Relaxed crystal structures

ScPdGe (P-62m), relaxed in r2SCAN+rVV10:
{"group": "P-62m", "cell": {"a": 6.689, "c": 3.93}, "sites": [["Sc", "3f", 0.4231, 0, 0], ["Pd", "3g", 0.7516, 0, 0.5], ["Ge", "1a", 0, 0, 0], ["Ge", "2d", "1/3", "2/3", 0.5]]}

YTaGe (P4/nmm), relaxed in r2SCAN+rVV10:
{"group": "P4/nmm", "origin": 2, "cell": {"a": 3.993, "c": 7.862}, "sites": [["Y", "2c", 0.25, 0.25, 0.3527], ["Ta", "2a", 0.75, 0.25, 0], ["Ge", "2c", 0.25, 0.25, 0.7577]]}

ScNiGe (Pnma), relaxed in r2SCAN+rVV10:
{"group": "Pnma", "cell": {"a": 6.436, "b": 4.053, "c": 7.016}, "sites": [["Sc", "4c", 0.0061, 0.25, 0.2075], ["Ni", "4c", 0.3121, 0.25, 0.9206], ["Ge", "4c", 0.2043, 0.25, 0.5926]]}

TiGaGe (Cmcm), relaxed in r2SCAN+rVV10:
{"group": "Cmcm", "cell": {"a": 3.678, "b": 13.907, "c": 3.671}, "sites": [["Ti", "4c", 0, 0.0942, 0.25], ["Ga", "4c", 0, 0.7527, 0.25], ["Ge", "4c", 0, 0.4313, 0.25]]}
